Relaxed structures from a DFT study of interstitial N at the coincidence interface of Si-terminated CoSi2(111) with Ti(0001)

They can include metastable forms and reference structures, such as a clean host or a free molecule. Learned potentials proposed many of the starting structures, and made any amorphous part.

A slab (Co35NSi70Ti48, net moment 13.5 μB), relaxed in r2SCAN with the first 33 atoms held:
154
Lattice="9.3964 3.255 0 -7.5171 6.51 0 0 0 35.7" pbc="T T F"
Ti -2.58 3.977 13.349
Ti -0.26 5.552 13.349
Ti -2.784 6.773 13.349
Ti 3.94 2.814 13.506
Ti 2.346 4.963 13.506
Ti 5.004 5.27 13.506
Ti 0.183 2.941 13.698
Ti -5.062 4.899 13.698
Ti -0.744 8.462 13.698
Ti 1.878 1.007 14.305
Ti 7.6 4.387 14.305
Ti 1.812 7.653 14.305
Si -1.721 3.299 15.64
Si 1.962 3.299 15.58
Si 5.573 3.314 15.58
Si -3.801 6.369 15.64
Si 3.755 6.434 15.58
Si -0.102 6.635 15.64
Si 0.005 0.009 15.672
Co 3.778 2.088 16.165
Co -1.875 5.434 16.181
Co 1.797 5.467 16.165
Co 5.714 5.493 16.165
Co 0.105 2.149 16.272
Co -5.709 5.362 16.272
Co -0.02 8.791 16.272
Si 3.763 4.349 17.016
Si 1.924 1.046 17.115
Si -3.763 4.343 17.086
Si 0.015 4.344 17.086
Si 7.544 4.408 17.115
Si -1.876 7.615 17.086
Si 1.822 7.593 17.115
N -2.538 2.252 5.415
Ti -0.977 2.784 6.335
Ti -3.793 3.332 6.327
Ti 6.558 3.898 6.375
Ti 0.916 4.95 6.526
Ti 4.69 1.753 6.559
Ti 3.656 4.413 6.602
Ti -1.88 5.582 6.579
Ti -4.722 6.083 6.642
Ti 1.841 2.139 6.662
Ti 2.726 7.147 6.695
Ti 0.083 7.737 6.662
Ti 0.027 0.04 6.853
Ti 0.58 3.34 8.707
Ti -2.214 3.875 8.664
Ti 5.318 4.919 8.712
Ti -1.326 1.193 8.822
Ti 6.259 2.286 8.764
Ti 3.363 2.789 8.803
Ti -5.007 4.384 8.757
Ti 2.472 5.555 8.845
Ti -0.296 6.077 8.763
Ti -3.155 6.622 8.792
Ti 1.52 0.654 9.082
Ti 1.608 8.268 9.142
Ti 5.529 6.549 11.042
Ti 4.811 1.76 11.094
Ti 3.783 4.365 11.121
Ti 0.979 4.728 11.088
Ti -1.872 5.415 11.136
Ti -0.977 2.73 11.223
Ti -4.67 5.994 11.277
Ti 0.004 7.54 11.289
Ti 6.638 3.867 11.417
Ti 1.944 2.118 11.506
Ti 2.752 7.062 11.499
Ti -7.504 6.509 12.145
Si 3.77 2.168 18.545
Si -1.874 5.434 18.546
Si 1.871 5.435 18.545
Si 5.651 5.446 18.545
Si 0.029 2.182 18.59
Si -5.643 5.413 18.59
Si -0.008 8.709 18.59
Co -3.748 4.348 19.35
Co 3.764 4.349 19.28
Co -1.877 7.6 19.35
Co 1.906 1.087 19.363
Co 0.003 4.354 19.35
Co 7.518 4.372 19.363
Co 1.867 7.588 19.363
Si 0.005 0.008 20.119
Si -1.873 3.277 20.13
Si 1.891 3.267 20.111
Si 5.636 3.268 20.111
Si -3.742 6.51 20.13
Si -0.007 6.513 20.13
Si 3.764 6.511 20.111
Si 3.764 4.35 21.619
Si 1.887 1.092 21.662
Si -3.753 4.347 21.656
Si 0.007 4.352 21.657
Si 7.522 4.354 21.662
Si -1.878 7.605 21.657
Si 1.88 7.604 21.662
Co 0.004 0.009 22.416
Co -1.87 3.265 22.427
Co 1.89 3.265 22.409
Co 5.638 3.267 22.409
Co -3.755 6.514 22.427
Co 0.002 6.521 22.428
Co 3.762 6.513 22.409
Si 0.01 2.178 23.174
Si 3.764 2.177 23.172
Si -5.637 5.427 23.174
Si -1.876 5.433 23.181
Si 1.883 5.431 23.172
Si 5.641 5.433 23.172
Si 0 8.692 23.175
Si 0.003 0.006 24.721
Si -1.876 3.262 24.728
Si 1.883 3.262 24.718
Si 5.64 3.261 24.718
Si -3.756 6.514 24.728
Si 0.001 6.516 24.728
Si 3.761 6.514 24.718
Co 0.005 2.176 25.476
Co 3.762 2.176 25.474
Co -5.636 5.427 25.476
Co -1.877 5.43 25.483
Co 1.881 5.43 25.474
Co 5.64 5.43 25.474
Co 0.001 8.687 25.477
Si 1.884 1.087 26.261
Si -3.756 4.342 26.264
Si 0.004 4.343 26.264
Si 3.762 4.343 26.259
Si 7.522 4.345 26.262
Si -1.876 7.6 26.264
Si 1.882 7.598 26.262
Si 0.002 2.174 27.779
Si 3.76 2.174 27.777
Si -5.637 5.429 27.779
Si -1.877 5.429 27.783
Si 1.881 5.43 27.778
Si 5.64 5.429 27.778
Si 0.002 8.686 27.779
Co 1.882 1.087 28.548
Co 3.761 4.343 28.545
Co 7.52 4.344 28.549
Co 1.881 7.598 28.55
Co -3.757 4.342 28.551
Co 0.003 4.343 28.551
Co -1.878 7.599 28.551
Si 0.002 0.003 29.204
Si -1.877 3.258 29.205
Si 1.882 3.257 29.202
Si 5.64 3.259 29.203
Si -3.756 6.512 29.205
Si 0.002 6.513 29.205
Si 3.76 6.513 29.203

A slab (Co35NSi70Ti48, net moment 16.5 μB), relaxed in r2SCAN with the first 33 atoms held:
154
Lattice="9.3964 3.255 0 -7.5171 6.51 0 0 0 35.7" pbc="T T F"
Ti -2.58 3.977 13.349
Ti -0.26 5.552 13.349
Ti -2.784 6.773 13.349
Ti 3.94 2.814 13.506
Ti 2.346 4.963 13.506
Ti 5.004 5.27 13.506
Ti 0.183 2.941 13.698
Ti -5.062 4.899 13.698
Ti -0.744 8.462 13.698
Ti 1.878 1.007 14.305
Ti 7.6 4.387 14.305
Ti 1.812 7.653 14.305
Si -1.721 3.299 15.64
Si 1.962 3.299 15.58
Si 5.573 3.314 15.58
Si -3.801 6.369 15.64
Si 3.755 6.434 15.58
Si -0.102 6.635 15.64
Si 0.005 0.009 15.672
Co 3.778 2.088 16.165
Co -1.875 5.434 16.181
Co 1.797 5.467 16.165
Co 5.714 5.493 16.165
Co 0.105 2.149 16.272
Co -5.709 5.362 16.272
Co -0.02 8.791 16.272
Si 3.763 4.349 17.016
Si 1.924 1.046 17.115
Si -3.763 4.343 17.086
Si 0.015 4.344 17.086
Si 7.544 4.408 17.115
Si -1.876 7.615 17.086
Si 1.822 7.593 17.115
Ti 4.745 1.662 6.499
Ti 3.761 4.341 6.506
Ti 0.949 4.827 6.498
Ti -1.88 5.427 6.534
Ti 5.585 6.534 6.501
Ti 1.878 2.101 6.629
Ti -0.957 2.656 6.591
Ti 6.642 3.832 6.627
Ti -4.741 6.013 6.592
Ti 2.761 7.092 6.626
Ti 0.061 7.611 6.587
Ti 0.001 0.003 6.834
Ti -2.209 3.779 8.727
Ti 2.528 5.452 8.749
Ti -0.285 5.966 8.724
Ti -3.143 6.539 8.727
Ti 6.262 2.169 8.76
Ti 3.414 2.721 8.751
Ti 0.626 3.263 8.763
Ti -5.008 4.341 8.764
Ti 5.336 4.854 8.752
Ti 1.548 0.581 9.031
Ti 8.121 4.311 9.029
Ti 1.605 8.135 9.024
Ti 4.793 1.743 11.082
Ti 3.761 4.347 11.1
Ti 0.99 4.757 11.081
Ti -1.875 5.432 11.13
Ti 5.502 6.542 11.082
Ti -0.971 2.743 11.266
Ti -4.657 5.994 11.267
Ti 0.001 7.561 11.265
Ti 1.921 2.11 11.479
Ti 6.62 3.871 11.481
Ti 2.745 7.061 11.479
Ti 0.004 0.009 12.129
Si 3.771 2.167 18.546
Si -1.874 5.433 18.546
Si 1.872 5.435 18.546
Si 5.651 5.446 18.544
Si 0.028 2.181 18.591
Si -5.642 5.413 18.591
Si -0.009 8.709 18.592
Co -3.749 4.348 19.349
Co 3.765 4.35 19.278
Co 0.002 4.353 19.348
Co 1.907 1.087 19.36
Co 7.514 4.372 19.364
Co -1.878 7.598 19.353
Co 1.868 7.588 19.364
Si 0.004 0.009 20.117
Si -1.874 3.277 20.132
Si 1.892 3.268 20.104
Si 5.634 3.266 20.119
Si -3.744 6.51 20.133
Si -0.006 6.512 20.131
Si 3.763 6.51 20.114
Si 3.769 4.35 21.614
Si 1.887 1.09 21.656
Si -3.753 4.347 21.654
Si 0.007 4.352 21.653
Si 7.518 4.354 21.66
Si -1.877 7.601 21.66
Si 1.886 7.602 21.663
Co 0.005 0.009 22.411
Co -1.875 3.271 22.431
Co 1.895 3.266 22.397
Co 5.634 3.264 22.42
Co -3.761 6.509 22.433
Co 0.009 6.519 22.431
Co 3.771 6.511 22.416
Si 0.009 2.183 23.153
Si 3.76 2.172 23.181
Si -5.642 5.423 23.19
Si -1.876 5.44 23.186
Si 1.893 5.43 23.18
Si 5.649 5.429 23.19
Si 0.002 8.692 23.174
Si -0.006 0.033 24.704
Si 5.62 3.242 24.718
Si -1.88 3.297 24.733
Si 1.895 3.277 24.687
Si -3.79 6.502 24.73
Si 0.039 6.516 24.723
Si 3.795 6.502 24.722
Co 0.025 2.236 25.443
Co 3.702 2.149 25.496
Co -5.672 5.406 25.505
Co 1.947 5.405 25.494
Co 5.666 5.412 25.508
Co -1.884 5.476 25.49
Co 0.009 8.689 25.482
Si 0.01 4.429 26.232
Si 7.568 4.375 26.242
Si -1.908 7.639 26.248
Si 1.795 1.04 26.27
Si -3.76 4.344 26.262
Si 3.838 4.292 26.286
Si 1.871 7.552 26.282
Si 0.052 2.429 27.707
Si 0.009 8.664 27.715
Si 3.477 2.06 27.765
Si -5.732 5.343 27.821
Si 2.121 5.277 27.776
Si 5.766 5.396 27.838
Si -1.934 5.584 27.79
Co -3.763 4.356 28.527
Co 7.789 4.486 28.519
Co 1.529 0.992 28.621
Co 0.097 4.618 28.55
Co 1.785 7.369 28.598
Co -2.065 7.844 28.57
Co 4.016 4.086 28.652
Si -1.799 3.469 29.117
Si 3.831 6.398 29.219
Si -3.918 6.522 29.203
Si 1.862 3.25 29.296
Si -0.279 6.723 29.323
Si 6.055 3.27 29.571
Si 1.648 9.429 29.616
N 7.628 3.55 30.232

A slab (Co35NSi70Ti48, net moment 16.5 μB), relaxed in r2SCAN with the first 33 atoms held:
154
Lattice="9.3964 3.255 0 -7.5171 6.51 0 0 0 35.7" pbc="T T F"
Ti -2.58 3.977 13.349
Ti -0.26 5.552 13.349
Ti -2.784 6.773 13.349
Ti 3.94 2.814 13.506
Ti 2.346 4.963 13.506
Ti 5.004 5.27 13.506
Ti 0.183 2.941 13.698
Ti -5.062 4.899 13.698
Ti -0.744 8.462 13.698
Ti 1.878 1.007 14.305
Ti 7.6 4.387 14.305
Ti 1.812 7.653 14.305
Si -1.721 3.299 15.64
Si 1.962 3.299 15.58
Si 5.573 3.314 15.58
Si -3.801 6.369 15.64
Si 3.755 6.434 15.58
Si -0.102 6.635 15.64
Si 0.005 0.009 15.672
Co 3.778 2.088 16.165
Co -1.875 5.434 16.181
Co 1.797 5.467 16.165
Co 5.714 5.493 16.165
Co 0.105 2.149 16.272
Co -5.709 5.362 16.272
Co -0.02 8.791 16.272
Si 3.763 4.349 17.016
Si 1.924 1.046 17.115
Si -3.763 4.343 17.086
Si 0.015 4.344 17.086
Si 7.544 4.408 17.115
Si -1.876 7.615 17.086
Si 1.822 7.593 17.115
Ti 4.75 1.654 6.498
Ti 3.768 4.332 6.507
Ti 0.954 4.819 6.499
Ti -1.875 5.418 6.533
Ti 5.591 6.526 6.501
Ti 1.884 2.093 6.63
Ti -0.95 2.648 6.593
Ti 6.648 3.825 6.628
Ti -4.736 6.005 6.59
Ti 2.767 7.083 6.623
Ti 0.066 7.602 6.585
Ti -7.511 6.505 6.835
Ti -2.204 3.771 8.728
Ti 2.534 5.444 8.748
Ti -0.281 5.957 8.724
Ti -3.138 6.53 8.725
Ti 3.42 2.713 8.752
Ti 0.632 3.254 8.765
Ti -5.003 4.333 8.762
Ti 5.342 4.845 8.753
Ti -1.25 8.67 8.759
Ti 1.553 0.573 9.031
Ti 8.127 4.301 9.032
Ti 1.61 8.125 9.02
Ti 4.797 1.74 11.082
Ti 3.763 4.344 11.1
Ti 0.993 4.754 11.082
Ti -1.873 5.429 11.13
Ti 5.505 6.538 11.082
Ti -0.969 2.739 11.266
Ti -4.653 5.99 11.267
Ti 0.005 7.558 11.266
Ti 1.923 2.107 11.479
Ti 6.622 3.868 11.481
Ti 2.749 7.059 11.479
Ti 0.006 0.007 12.129
Si 3.771 2.168 18.545
Si -1.875 5.434 18.549
Si 1.872 5.436 18.545
Si 5.651 5.446 18.546
Si 0.03 2.182 18.592
Si -5.645 5.413 18.591
Si -0.008 8.708 18.59
Co -3.752 4.348 19.349
Co 0.003 4.356 19.348
Co 3.764 4.35 19.278
Co 1.908 1.087 19.361
Co 7.519 4.371 19.36
Co -1.877 7.6 19.351
Co 1.866 7.587 19.364
Si 0.006 0.008 20.115
Si -1.874 3.277 20.125
Si 1.891 3.268 20.104
Si 5.637 3.27 20.105
Si -3.742 6.51 20.129
Si -0.008 6.513 20.135
Si 3.762 6.51 20.113
Si 3.763 4.354 21.616
Si 1.892 1.095 21.661
Si -3.755 4.348 21.658
Si 0.005 4.356 21.656
Si 7.527 4.362 21.66
Si -1.876 7.609 21.659
Si 1.878 7.603 21.665
Co 0.008 0.013 22.41
Co -1.872 3.272 22.42
Co 1.888 3.271 22.4
Co 5.641 3.276 22.401
Co -3.75 6.514 22.427
Co -0.004 6.52 22.437
Co 3.759 6.511 22.416
Si 0.009 2.182 23.179
Si 3.765 2.183 23.16
Si -5.635 5.428 23.176
Si -1.877 5.432 23.211
Si 1.88 5.431 23.187
Si 5.642 5.439 23.183
Si 0.003 8.697 23.168
Si 0.014 0.013 24.713
Si -1.88 3.266 24.712
Si 1.875 3.268 24.704
Si 5.644 3.277 24.706
Si -3.744 6.522 24.724
Si -0.008 6.513 24.737
Si 3.757 6.509 24.726
Co -0.003 2.193 25.48
Co 3.76 2.197 25.453
Co -5.618 5.43 25.475
Co -1.885 5.419 25.538
Co 1.868 5.424 25.497
Co 5.648 5.438 25.494
Co 0.007 8.698 25.46
Si 1.894 1.093 26.231
Si -1.881 7.645 26.229
Si 1.886 7.606 26.244
Si -3.767 4.338 26.283
Si 0.001 4.35 26.296
Si 7.524 4.347 26.269
Si 3.76 4.358 26.268
Si 0.028 2.145 27.732
Si 3.756 2.205 27.745
Si 0.008 8.672 27.749
Si -5.597 5.419 27.776
Si 1.843 5.405 27.804
Si 5.649 5.386 27.783
Si -1.858 5.54 27.784
Co 1.872 1.104 28.515
Co -1.884 7.612 28.533
Co 1.901 7.597 28.519
Co -3.737 4.338 28.606
Co 7.516 4.271 28.579
Co 3.761 4.363 28.566
Co -0.036 4.343 28.658
N -1.952 4.325 29.11
Si 3.741 6.538 29.147
Si 5.603 3.223 29.189
Si 1.895 3.253 29.204
Si -7.465 6.471 29.159
Si -3.791 6.63 29.174
Si 0.037 6.616 29.198
Si -1.432 2.805 29.637

A slab (Co35NSi70Ti48, net moment 16.5 μB), relaxed in r2SCAN with the first 33 atoms held:
154
Lattice="9.3964 3.255 0 -7.5171 6.51 0 0 0 35.7" pbc="T T F"
Ti -2.58 3.977 13.349
Ti -0.26 5.552 13.349
Ti -2.784 6.773 13.349
Ti 3.94 2.814 13.506
Ti 2.346 4.963 13.506
Ti 5.004 5.27 13.506
Ti 0.183 2.941 13.698
Ti -5.062 4.899 13.698
Ti -0.744 8.462 13.698
Ti 1.878 1.007 14.305
Ti 7.6 4.387 14.305
Ti 1.812 7.653 14.305
Si -1.721 3.299 15.64
Si 1.962 3.299 15.58
Si 5.573 3.314 15.58
Si -3.801 6.369 15.64
Si 3.755 6.434 15.58
Si -0.102 6.635 15.64
Si 0.005 0.009 15.672
Co 3.778 2.088 16.165
Co -1.875 5.434 16.181
Co 1.797 5.467 16.165
Co 5.714 5.493 16.165
Co 0.105 2.149 16.272
Co -5.709 5.362 16.272
Co -0.02 8.791 16.272
Si 3.763 4.349 17.016
Si 1.924 1.046 17.115
Si -3.763 4.343 17.086
Si 0.015 4.344 17.086
Si 7.544 4.408 17.115
Si -1.876 7.615 17.086
Si 1.822 7.593 17.115
Ti 4.766 1.663 6.502
Ti 3.787 4.343 6.509
Ti 0.968 4.824 6.506
Ti -1.859 5.422 6.536
Ti 5.609 6.528 6.495
Ti 1.901 2.105 6.627
Ti -0.931 2.647 6.6
Ti 6.668 3.829 6.637
Ti -4.717 6.012 6.585
Ti 2.781 7.091 6.623
Ti 0.079 7.605 6.592
Ti -7.497 6.509 6.833
Ti -2.186 3.771 8.726
Ti 2.553 5.45 8.748
Ti -0.265 5.96 8.73
Ti -3.119 6.536 8.726
Ti 3.437 2.722 8.753
Ti 0.65 3.256 8.772
Ti -4.981 4.338 8.754
Ti 5.365 4.853 8.758
Ti -1.234 8.675 8.768
Ti 1.577 0.576 9.015
Ti 8.148 4.298 9.047
Ti 1.629 8.13 9.024
Ti 4.796 1.742 11.084
Ti 3.765 4.352 11.101
Ti 0.999 4.759 11.085
Ti -1.872 5.431 11.13
Ti 5.507 6.547 11.081
Ti -0.971 2.745 11.267
Ti -4.654 5.999 11.271
Ti 0.005 7.564 11.265
Ti 1.919 2.11 11.477
Ti 6.618 3.872 11.482
Ti 2.749 7.063 11.482
Ti 0.001 0.011 12.131
Si 3.77 2.167 18.545
Si -1.874 5.434 18.547
Si 1.873 5.434 18.545
Si 5.651 5.444 18.547
Si 0.03 2.18 18.593
Si -5.644 5.412 18.59
Si -0.007 8.707 18.591
Co -3.749 4.348 19.347
Co 3.765 4.348 19.28
Co 0.003 4.355 19.348
Co 1.907 1.085 19.361
Co 7.519 4.369 19.363
Co -1.877 7.6 19.35
Co 1.868 7.586 19.364
Si 0.006 0.006 20.118
Si -1.873 3.276 20.125
Si 1.891 3.265 20.104
Si 5.637 3.268 20.112
Si -3.741 6.508 20.126
Si -0.007 6.513 20.13
Si 3.765 6.508 20.112
Si 3.766 4.346 21.619
Si 1.888 1.088 21.66
Si -3.752 4.34 21.654
Si 0.003 4.351 21.655
Si 7.526 4.351 21.663
Si -1.876 7.608 21.657
Si 1.884 7.599 21.665
Co 0.006 0.006 22.416
Co -1.873 3.261 22.42
Co 1.888 3.262 22.399
Co 5.642 3.273 22.414
Co -3.752 6.508 22.421
Co 0 6.523 22.429
Co 3.768 6.505 22.413
Si 0.009 2.175 23.181
Si 3.766 2.175 23.161
Si -5.634 5.423 23.177
Si -1.873 5.428 23.187
Si 1.883 5.428 23.167
Si 5.645 5.432 23.204
Si 0.002 8.693 23.192
Si 0.01 0.005 24.717
Si -1.872 3.262 24.711
Si 1.881 3.255 24.702
Si 5.643 3.275 24.719
Si -3.743 6.504 24.719
Si 0 6.531 24.731
Si 3.771 6.506 24.719
Co -0.001 2.177 25.484
Co 3.769 2.165 25.453
Co -5.622 5.415 25.479
Co -1.871 5.418 25.493
Co 1.879 5.429 25.462
Co 5.657 5.442 25.534
Co 0 8.709 25.5
Si 1.893 1.077 26.237
Si 3.734 4.321 26.228
Si 1.882 7.604 26.25
Si 0.011 4.346 26.27
Si 7.525 4.348 26.299
Si -3.749 4.355 26.285
Si -1.869 7.595 26.265
Si 0.056 2.173 27.737
Si 3.763 2.159 27.747
Si 1.898 5.444 27.748
Si -5.596 5.413 27.778
Si -1.829 5.434 27.777
Si 5.563 5.355 27.783
Si -0.003 8.736 27.807
Co 1.88 1.08 28.523
Co 3.761 4.334 28.535
Co 1.887 7.635 28.528
Co -3.737 4.331 28.604
Co 0.071 4.394 28.58
Co -1.871 7.564 28.558
Co 7.505 4.386 28.666
N -2.838 2.793 29.118
Si 0.013 0.014 29.184
Si 1.938 3.226 29.179
Si 5.576 3.174 29.208
Si -3.781 6.53 29.158
Si 3.654 6.488 29.183
Si 0.049 6.58 29.177
Si -1.258 3.113 29.632
